Relaxed surfaces of Ga4F12NH4 (P3m1)

Miller indices refer to the conventional cell with roughly a = 7.3 Å, c = 15.1 Å. A slab's termination, or an adsorbate's site, needn't be the most stable one. Unless it was free, the lattice is the bulk crystal's, which may come from another functional.

A (10-10) slab (72 F, 24 Ga, 24 H and 6 N atoms), relaxed in r2SCAN with the first 51 atoms held:
126
Lattice="7.3554 0 0 0 15.0372 0 0 0 26.6799" pbc="T T F"
H 3.678 0.995 11.044
H 3.678 9.303 11.042
H 2.835 5.093 11.527
H 4.52 5.093 11.527
F 0 1.843 11.637
F 0 9.375 11.643
N 3.678 1.339 12.014
H 3.678 2.355 12.014
Ga 0 3.72 12.024
N 3.678 5.43 12.014
H 3.678 6.448 12.014
Ga 0 7.494 12.012
N 3.678 9.631 12.014
H 3.678 10.652 12.014
Ga 0 11.261 12.011
Ga 0 14.984 11.998
F 0 5.616 12.403
F 0 13.123 12.393
H 2.838 0.995 12.499
H 4.518 0.995 12.499
H 2.836 9.303 12.5
H 4.52 9.303 12.5
H 3.678 5.093 12.986
F 1.387 0.252 13.336
F 5.968 0.252 13.336
F 1.419 3.457 13.318
F 5.936 3.457 13.318
F 1.421 7.792 13.316
F 5.934 7.792 13.316
F 1.381 10.966 13.34
F 5.975 10.966 13.34
F 3.678 4.033 14.625
F 3.678 7.222 14.637
F 3.678 14.754 14.646
F 3.678 11.485 14.655
F 1.501 5.616 15.004
F 5.854 5.616 15.004
F 1.511 13.123 15.009
F 5.845 13.123 15.009
Ga 1.83 3.72 15.193
Ga 5.526 3.72 15.193
Ga 1.84 7.494 15.199
Ga 5.515 7.494 15.199
Ga 1.842 11.261 15.2
Ga 5.514 11.261 15.2
Ga 1.853 14.984 15.207
Ga 5.503 14.984 15.207
F 2.165 1.843 15.387
F 5.19 1.843 15.387
F 2.16 9.375 15.384
F 5.196 9.375 15.384
F 4.982 10.645 7.21
F 5.239 1.074 7.754
F 1.857 4.408 7.893
F 2.123 1.371 8.047
F 6.618 7.15 8.108
F 1.794 9.594 8.209
F 2.232 12.939 8.24
Ga 1.625 7.229 8.299
F 0.058 14.562 8.392
Ga 5.423 3.779 8.49
F 0.041 11.511 8.491
F 5.237 13.007 8.478
Ga 5.538 11.112 8.809
Ga 1.901 14.735 8.838
Ga 5.564 14.77 8.829
Ga 1.874 11.217 8.908
Ga 1.769 3.064 9.012
F 0.085 2.46 9.104
F 4.465 5.874 9.062
Ga 5.242 7.53 9.182
F 5.922 9.327 9.34
F 3.681 11.107 9.528
F 3.713 14.854 9.528
F 3.647 8.245 9.679
F 3.409 2.863 9.773
F 1.205 7.24 10.67
F 1.437 11.438 10.741
F 6 11.537 10.699
F 1.405 14.802 10.693
F 5.983 14.838 10.67
F 1.384 4.024 10.762
F 5.943 4.041 10.85
F 5.824 7.189 10.937
F 0.004 0.231 15.668
F 0.002 3.465 15.672
F 0.007 7.761 15.675
F 7.35 10.981 15.682
F 2.32 4.04 16.941
F 5.01 3.941 16.97
F 5.079 7.22 16.981
F 2.395 7.35 16.999
F 2.204 11.486 17.023
F 5.022 11.464 17.033
F 2.374 14.704 16.979
F 5.028 14.772 16.982
H 0.185 1.319 17.841
F 3.496 1.85 17.945
H 6.84 5.222 18.031
H 0.332 9.349 17.952
F 3.938 9.427 18.06
Ga 3.566 11.278 18.277
Ga 3.531 3.688 18.436
Ga 3.82 7.495 18.44
Ga 3.741 15.023 18.45
F 3.742 5.603 18.59
F 3.913 13.049 18.663
N 0.229 1.334 18.858
N 6.829 5.197 19.048
N 0.369 9.191 18.958
H 0.973 0.661 19.162
H 6.646 1.075 19.226
H 0.557 2.254 19.163
H 1.177 8.547 19.181
H 6.113 4.472 19.328
H 6.824 8.788 19.263
F 1.993 3.648 19.425
H 0.413 4.954 19.385
H 6.489 6.109 19.383
H 0.593 10.075 19.419
F 5.156 0.32 19.505
F 5.351 7.625 19.474
F 4.927 3.469 19.575
F 2.447 7.735 19.594
F 2.348 15.011 19.587
F 2.524 10.948 19.668

A (10-10) slab (72 F, 24 Ga, 24 H and 6 N atoms), relaxed in r2SCAN with the first 53 atoms held:
126
Lattice="7.3554 0 0 0 15.0372 0 0 0 25.3952" pbc="T T F"
H 2.835 5.093 10.243
H 4.52 5.093 10.243
F 0 1.843 10.352
F 0 9.375 10.359
N 3.678 1.339 10.729
H 3.678 2.355 10.729
Ga 0 3.72 10.74
N 3.678 5.43 10.729
H 3.678 6.448 10.729
Ga 0 7.494 10.728
N 3.678 9.631 10.729
H 3.678 10.652 10.729
Ga 0 11.261 10.726
Ga 0 14.984 10.713
F 0 5.616 11.119
F 0 13.123 11.108
H 2.838 0.995 11.214
H 4.518 0.995 11.214
H 2.836 9.303 11.215
H 4.52 9.303 11.215
H 3.678 5.093 11.702
F 1.419 3.457 12.033
F 5.936 3.457 12.033
F 1.421 7.792 12.032
F 5.934 7.792 12.032
F 1.387 0.252 12.052
F 5.968 0.252 12.052
F 1.381 10.966 12.055
F 5.975 10.966 12.055
F 3.678 4.033 13.34
F 3.678 7.222 13.353
F 3.678 11.485 13.37
F 3.678 14.754 13.361
F 1.501 5.616 13.719
F 5.854 5.616 13.719
F 1.511 13.123 13.725
F 5.845 13.123 13.725
Ga 1.83 3.72 13.909
Ga 5.526 3.72 13.909
Ga 1.84 7.494 13.915
Ga 5.515 7.494 13.915
Ga 1.842 11.261 13.916
Ga 5.514 11.261 13.916
Ga 1.853 14.984 13.922
Ga 5.503 14.984 13.922
F 2.165 1.843 14.103
F 5.19 1.843 14.103
F 2.16 9.375 14.099
F 5.196 9.375 14.099
F 0 10.966 14.447
F 0 0.252 14.454
F 0 3.457 14.491
F 0 7.792 14.494
F 2.136 6.892 6.129
F 5.22 6.892 6.129
F 2.136 1.248 6.552
F 5.219 1.248 6.552
F 0 11.069 7.108
F 2.049 13.195 7.064
F 5.306 13.195 7.064
Ga 1.853 3.514 7.317
Ga 5.502 3.514 7.317
F 0 14.747 7.261
F 0 7.775 7.511
Ga 1.903 11.234 7.553
Ga 5.453 11.234 7.553
Ga 1.849 14.918 7.602
Ga 5.506 14.918 7.602
Ga 1.882 7.506 7.715
Ga 5.474 7.506 7.715
F 0 2.548 7.788
F 2.205 9.255 8.145
F 5.15 9.255 8.145
F 3.678 14.899 8.28
F 3.678 2.754 8.445
F 3.678 7.069 8.375
F 3.678 11.459 8.36
F 1.41 7.114 9.526
F 5.945 7.114 9.526
F 1.344 11.523 9.456
F 6.011 11.523 9.456
F 1.401 14.825 9.453
F 5.955 14.825 9.453
F 1.43 4.08 9.635
F 5.926 4.08 9.635
H 3.678 1.071 9.739
H 3.678 9.329 9.748
F 2.337 3.985 15.639
F 5.018 3.985 15.639
F 2.33 7.202 15.642
F 5.026 7.202 15.642
F 2.342 11.491 15.645
F 5.014 11.491 15.645
F 2.337 14.797 15.669
F 5.018 14.797 15.669
F 3.678 9.324 16.548
F 3.678 1.88 16.676
H 0 1.693 16.825
H 0 5.758 17.011
Ga 3.678 3.717 17.158
F 3.678 5.623 17.246
Ga 3.678 7.543 17.159
Ga 3.678 11.197 17.179
F 3.678 13.116 17.238
Ga 3.678 14.995 17.176
H 0 10.115 17.414
N 0 1.383 17.792
N 0 5.293 17.915
H 0.879 0.838 17.976
H 6.476 0.838 17.976
H 0.867 4.716 18.007
H 6.489 4.716 18.007
F 2.178 3.632 18.187
F 5.177 3.632 18.187
F 2.196 7.677 18.195
F 5.16 7.677 18.195
H 0.867 8.923 18.204
H 6.488 8.923 18.204
N 0 9.485 18.212
F 2.243 10.935 18.201
F 5.112 10.935 18.201
F 2.271 0.187 18.271
F 5.084 0.187 18.271
H 0 2.203 18.389
H 0 6.02 18.627
H 0 10.093 19.027

A (11-20) slab (108 F, 36 Ga, 36 H and 9 N atoms), relaxed in r2SCAN with the first 63 atoms held:
189
Lattice="12.7399 0 0 0 15.0372 0 0 0 24.4347" pbc="T T F"
F 5.044 10.966 10.648
F 5.048 0.252 10.654
F 5.066 3.457 10.686
F 7.675 4.033 10.684
F 7.682 7.222 10.673
F 5.067 7.792 10.688
F 7.691 11.485 10.657
F 7.686 14.754 10.665
F 9.366 1.843 10.779
F 3.38 5.616 10.768
F 9.37 9.375 10.785
F 3.374 13.123 10.778
Ga 3.19 3.72 11.097
Ga 9.56 3.72 11.115
Ga 3.184 7.494 11.107
Ga 9.554 7.494 11.105
Ga 3.183 11.261 11.109
Ga 9.553 11.261 11.103
Ga 3.177 14.984 11.12
Ga 9.547 14.984 11.092
F 2.996 1.843 11.432
F 9.75 5.616 11.443
F 3 9.375 11.427
F 9.744 13.123 11.434
F 11.436 3.457 11.525
F 1.305 4.033 11.528
F 1.312 7.222 11.539
F 11.437 7.792 11.523
F 1.316 14.754 11.546
F 11.417 0.252 11.557
F 11.414 10.966 11.564
F 1.321 11.485 11.554
H 5.885 0.995 12.105
H 6.856 5.093 12.102
H 5.884 9.303 12.103
F 9.015 0.252 12.945
H 7.34 0.995 12.945
N 6.37 1.339 12.945
F 0.377 1.843 12.945
H 6.37 2.355 12.945
F 8.978 3.457 12.945
Ga 12.729 3.72 12.945
F 3.759 4.033 12.945
H 5.397 5.093 12.945
N 6.37 5.43 12.945
F 12.35 5.616 12.945
H 6.37 6.448 12.945
F 3.747 7.222 12.945
Ga 0.001 7.494 12.945
F 8.975 7.792 12.945
H 7.342 9.303 12.945
F 0.37 9.375 12.945
N 6.37 9.631 12.945
H 6.37 10.652 12.945
F 9.022 10.966 12.945
Ga 0.003 11.261 12.945
F 3.729 11.485 12.945
F 12.361 13.123 12.945
F 3.738 14.754 12.945
Ga 0.016 14.984 12.945
H 5.885 0.995 13.785
H 6.856 5.093 13.787
H 5.884 9.303 13.786
H 12.649 9.504 4.894
H 12.471 1.721 4.992
H 0.997 8.586 5.807
N 0.327 9.373 5.808
Ga 8.943 3.889 5.907
N 12.429 1.906 5.988
H 0.819 10.242 6.076
H 11.709 2.657 6.186
F 9.363 6.417 6.155
F 2.157 14.778 6.199
H 0.602 2.247 6.292
F 2.024 7.275 6.254
F 1.988 11.485 6.34
F 9.348 1.21 6.43
F 10.891 10.909 6.423
H 12.159 1.023 6.473
H 12.31 9.143 6.465
F 10.771 3.85 6.558
F 1.577 3.916 6.785
F 9.42 13.06 6.899
F 3.201 1.885 7.13
F 11.445 14.759 7.133
F 3.204 9.376 7.202
F 11.362 7.794 7.27
Ga 3.262 7.491 7.528
Ga 9.561 7.542 7.502
F 9.12 9.353 7.482
Ga 9.529 11.249 7.49
Ga 9.668 14.839 7.451
Ga 3.261 15.018 7.535
Ga 3.172 3.71 7.597
F 3.492 5.585 7.609
Ga 3.246 11.275 7.576
F 5.094 0.192 7.845
H 0.089 4.724 7.809
F 5.08 11.056 7.828
F 3.517 13.136 7.808
F 4.995 3.518 7.948
F 7.646 4.017 7.929
F 5.09 7.665 7.851
F 7.703 11.442 7.861
H 12.014 6.16 8.037
F 7.725 7.223 7.983
F 7.784 14.781 7.966
N 12.266 5.264 8.473
H 11.398 4.733 8.728
Ga 6.432 3.75 9.217
F 10.083 11.482 9.246
Ga 6.421 15.011 9.235
F 2.662 0.236 9.275
F 6.689 1.848 9.334
F 2.553 3.485 9.324
H 0.066 5.439 9.319
F 9.992 7.147 9.298
Ga 6.388 7.463 9.267
F 2.608 7.675 9.257
F 6.681 9.355 9.3
F 2.612 11 9.292
Ga 6.381 11.258 9.254
F 6.048 13.144 9.284
F 10.019 14.736 9.295
F 10.071 4.014 9.405
F 5.962 5.619 9.407
F 11.406 0.28 14.213
F 11.388 7.755 14.243
F 1.346 14.748 14.243
F 3 1.891 14.334
F 11.433 3.43 14.286
F 1.283 4.055 14.281
F 1.33 7.214 14.256
F 11.444 10.932 14.3
F 1.305 11.53 14.277
F 9.775 13.123 14.333
F 9.717 5.579 14.388
F 2.977 9.409 14.393
Ga 3.203 0.004 14.789
Ga 3.116 3.731 14.799
Ga 9.594 3.706 14.772
Ga 3.225 7.52 14.793
Ga 9.521 7.492 14.795
Ga 3.138 11.292 14.762
Ga 9.604 11.273 14.768
Ga 9.588 14.961 14.811
F 9.276 1.864 14.98
F 3.476 5.615 14.967
F 9.26 9.379 14.968
F 7.609 11.56 14.984
F 3.454 13.142 14.979
F 5.022 0.33 15.148
F 5.041 7.901 15.1
F 5.084 3.383 15.187
F 7.66 4.024 15.208
F 7.716 7.184 15.151
F 5.046 10.964 15.217
F 7.783 14.725 15.217
H 0.004 5.588 15.492
H 0 9.623 15.618
H 12.664 1.72 15.804
Ga 6.378 11.604 16.313
N 12.257 5.602 16.389
H 11.61 6.423 16.445
F 2.544 0.222 16.457
H 0.938 0.611 16.54
F 2.648 3.55 16.505
F 10.16 3.929 16.477
Ga 6.273 3.964 16.453
H 11.616 4.785 16.466
F 10.215 7.294 16.465
F 2.526 7.701 16.461
H 1.131 8.685 16.475
N 0.532 9.537 16.484
F 2.655 11.08 16.49
F 9.866 11.475 16.5
F 10.303 14.894 16.467
H 11.92 0.463 16.586
N 0.009 1.095 16.604
H 1.221 10.323 16.558
F 5.824 5.66 16.691
Ga 6.507 0.305 16.801
Ga 6.433 7.77 16.831
F 5.952 13.244 16.805
H 0.217 5.605 17.126
H 12.619 9.541 17.262
H 12.733 1.651 17.453
F 6.684 10.536 17.634
F 6.649 3.137 17.918

A (11-21) slab (108 F, 36 Ga, 36 H and 9 N atoms), relaxed in r2SCAN with the first 71 atoms held:
189
Lattice="12.7399 0 0 6.3699 15.4804 0 0 0 24.8923" pbc="T T F"
F 9.75 4.224 10.542
F 16.469 10.282 10.478
H 18.625 14.899 10.743
F 5.066 1.948 10.765
F 14.052 5.808 10.831
H 5.884 7.963 10.778
F 7.675 2.507 10.904
F 12.361 11.874 10.868
F 11.437 6.358 10.982
F 3.38 4.064 11.198
Ga 3.184 5.969 11.315
Ga 9.554 5.969 11.318
F 16.478 13.458 11.255
Ga 12.756 13.681 11.31
F 9.015 13.978 11.382
F 15.74 7.872 11.452
H 7.34 14.7 11.559
N 6.37 15.033 11.64
H 13.226 3.399 11.714
F 7.682 5.602 11.672
F 11.414 9.45 11.696
F 6.747 0.043 11.76
F 5.067 6.159 11.793
F 14.06 9.952 11.829
H 12.74 0.54 11.882
F 2.608 1.611 12.143
F 9.37 7.72 12.075
Ga 6.359 1.866 12.206
Ga 9.553 9.627 12.214
Ga 15.923 9.628 12.209
F 10.129 2.171 12.28
F 9.744 11.515 12.335
H 18.625 14.5 12.375
H 11.767 3.199 12.532
N 12.74 3.527 12.612
F 5.044 9.232 12.586
F 14.056 13.126 12.613
F 5.98 3.707 12.656
H 12.254 7.489 12.715
F 7.691 9.739 12.7
F 11.417 13.648 12.73
H 12.74 4.516 12.854
F 10.116 5.268 13.038
F 16.114 11.359 12.972
Ga 6.371 5.532 13.103
Ga 9.547 13.241 13.109
Ga 15.917 13.248 13.082
F 2.605 5.822 13.173
F 15.736 15.164 13.229
H 13.226 2.999 13.35
F 5.066 1.273 13.522
H 13.712 7.289 13.532
F 6.74 7.359 13.549
F 7.686 12.916 13.469
N 12.74 7.608 13.61
F 17.787 13.434 13.607
F 7.675 1.834 13.657
H 12.74 8.6 13.853
F 15.392 8.904 13.927
F 9.366 15.009 13.863
Ga 3.19 1.432 13.983
Ga 9.56 1.427 14.001
Ga 6.373 9.191 13.997
F 3.38 3.351 14.115
F 10.099 9.408 14.051
F 11.436 1.074 14.337
H 12.254 7.089 14.35
H 12.255 14.026 14.315
F 7.682 4.934 14.403
F 5.991 11 14.44
F 1.305 1.633 14.477
F 10.065 6.97 6.053
F 6.24 14.179 6.288
H 5.325 4.616 6.426
F 3.238 5.949 6.449
F 12.636 3.104 7.047
H 6.373 1.03 7.203
N 5.611 4.76 7.391
H 6.617 4.618 7.506
H 5.442 5.763 7.592
F 7.962 6.083 7.583
F 8.523 11.278 7.593
Ga 9.514 6.97 7.706
F 4.948 7.401 7.833
F 10.331 14.452 7.847
Ga 3.132 6.995 7.852
F 4.751 10.369 7.927
Ga 6.477 14.619 7.925
H 11.961 15.197 7.889
N 6.392 0.372 7.977
H 5.028 4.16 7.998
F 9.246 8.793 8.049
F 15.288 14.905 7.974
H 13.7 15.383 7.979
F 15.384 8.763 8.104
F 14.047 6.503 8.211
F 0.409 0.887 8.368
F 11.306 6.814 8.367
F 9.068 2.402 8.634
Ga 12.7 2.776 8.741
F 3.788 2.979 8.735
Ga 15.933 10.55 8.71
H 6.281 0.893 8.847
Ga 9.589 10.553 8.759
F 16.01 12.438 8.754
F 11.39 10.15 8.988
F 7.791 13.893 8.989
H 5.823 7.96 9.079
F 17.819 14.387 9.135
F 14.092 10.673 9.153
F 12.368 4.554 9.3
F 3.598 6.113 9.479
Ga 12.718 6.405 9.532
Ga 9.675 14.151 9.495
Ga 15.863 14.179 9.519
F 9.913 12.273 9.565
F 9.086 6.764 9.689
F 2.918 0.543 9.767
H 7.287 7.72 9.896
N 6.39 8.216 9.923
H 6.561 9.22 9.924
F 11.45 2.163 9.988
F 1.342 2.724 10.04
F 13.068 8.224 9.997
F 14.05 13.779 9.971
F 11.444 14.391 10.172
Ga 3.251 2.337 10.345
F 9.507 0.383 10.437
Ga 9.494 2.316 10.354
F 8.936 9.884 10.397
Ga 12.746 10.067 10.401
F 5.065 5.539 14.445
F 9.843 3.215 14.612
F 10.131 12.564 14.739
Ga 3.263 5.078 14.924
Ga 9.519 5.087 14.897
F 9.446 6.968 14.852
Ga 6.418 12.784 14.913
F 15.378 13.09 14.911
F 5.03 8.529 15.134
H 6.501 2.669 15.193
H 13.675 14.093 15.183
F 6.764 14.613 15.182
F 14.093 4.664 15.26
F 11.517 5.336 15.261
F 7.714 9.087 15.284
N 12.661 14.037 15.261
F 2.901 6.824 15.549
F 8.985 0.797 15.634
F 3.671 1.279 15.734
Ga 12.75 0.887 15.811
Ga 9.542 8.634 15.824
Ga 15.942 8.732 15.806
F 16.353 10.627 15.847
H 12.413 13.163 15.752
H 12.331 14.836 15.863
F 11.326 8.501 16.141
F 7.826 12.27 16.055
N 6.266 2.773 16.18
F 12.192 2.794 16.197
F 14.153 8.989 16.192
F 17.819 12.687 16.249
H 5.417 3.354 16.277
Ga 12.676 4.506 16.423
H 6.083 6.578 16.376
F 3.934 4.455 16.481
Ga 9.737 12.171 16.525
Ga 15.957 12.322 16.527
H 6.08 1.801 16.577
H 7.063 3.216 16.635
F 9.154 4.791 16.612
F 9.441 10.379 16.725
F 11.542 11.896 16.748
F 11.37 0.296 16.879
F 5.709 0.381 17.063
F 1.253 0.987 17.07
F 14.416 11.663 17.19
N 6.239 7.039 17.272
H 7.198 7.474 17.273
F 8.771 7.874 17.279
H 5.458 7.717 17.401
F 3.907 8.459 17.448
F 9.616 13.671 17.454
F 15.885 13.821 17.54
Ga 12.854 9.904 17.639
Ga 9.536 0.52 17.759
Ga 3.759 0.601 17.835
F 12.89 5.171 17.987
H 6.192 6.339 18.006
